Relaxed structures: Fm-3m LaBi(100) on Pnma BaCl2(100)

2 cells of LaBi(100) on 1 of BaCl2(100), with [011] along [010]; the film is strained by +0.5% and +0.4% in the plane and +0.1% along its normal. The learned potential PET-MAD placed the film on the substrate, for up to three pairs of terminations. DFT then relaxed up to 6 Å on each side of the interface, with the rest of the substrate held and the rest of the film rigid, and the same atoms of each slab alone.

The interface (10 Ba, 8 Bi, 20 Cl and 8 La atoms), relaxed in r2SCAN+rVV10:
46
Lattice="4.7076 0 0 0 9.4223 0 0 0 44.8" pbc="T T F"
Cl 1.181 3.008 6.927
Cl 1.178 8.67 7.177
Ba 3.529 1.213 8.15
Ba 1.175 5.857 8.424
Cl 3.528 4.163 9.223
Cl 3.533 7.834 9.959
Cl 1.178 1.58 10.511
Cl 1.177 5.383 11.463
Ba 3.531 3.592 12.271
Ba 1.177 8.303 12.255
Cl 3.531 0.652 13.094
Cl 3.531 6.326 13.988
Cl 1.177 3.096 14.45
Cl 1.177 8.771 15.344
Ba 3.531 1.12 16.183
Ba 1.177 5.831 16.166
Cl 3.531 4.059 17.006
Cl 3.531 7.808 17.899
Cl 1.177 1.615 18.362
Cl 1.177 5.363 19.255
Ba 3.531 3.592 20.095
Ba 1.177 8.303 20.078
Cl 3.531 0.669 20.903
Cl 3.531 6.276 21.841
Cl 1.177 3.105 22.4
Cl 1.176 8.855 23.112
Ba 3.53 1.133 23.989
Ba 1.177 5.885 24.121
Cl 3.531 3.999 25.048
Cl 3.531 7.675 25.191
Bi 1.18 1.148 27.619
La 3.535 3.524 27.921
Bi 1.18 5.842 27.927
La 3.535 8.188 27.962
La 1.182 1.143 31.131
Bi 3.535 3.481 31.227
La 1.182 5.851 31.188
Bi 3.535 8.223 31.247
Bi 1.179 1.139 34.481
La 3.538 3.498 34.542
Bi 1.179 5.85 34.481
La 3.538 8.209 34.542
La 1.182 1.149 37.689
La 1.182 5.86 37.689
Bi 3.535 3.5 37.827
Bi 3.535 8.211 37.827

The strained slab of Fm-3m LaBi(100) alone (8 Bi and 8 La atoms), relaxed in r2SCAN+rVV10:
16
Lattice="4.7076 0 0 0 9.4223 0 0 0 23.04" pbc="T T F"
Bi 1.181 1.149 6.508
Bi 1.181 5.86 6.508
La 3.535 3.504 6.666
La 3.535 8.215 6.666
La 1.184 1.144 9.86
Bi 3.538 3.5 9.901
La 1.184 5.855 9.86
Bi 3.538 8.211 9.901
Bi 1.186 1.131 13.156
La 3.546 3.489 13.217
Bi 1.186 5.842 13.156
La 3.546 8.2 13.217
La 1.189 1.141 16.364
La 1.189 5.852 16.364
Bi 3.542 3.492 16.502
Bi 3.542 8.203 16.502
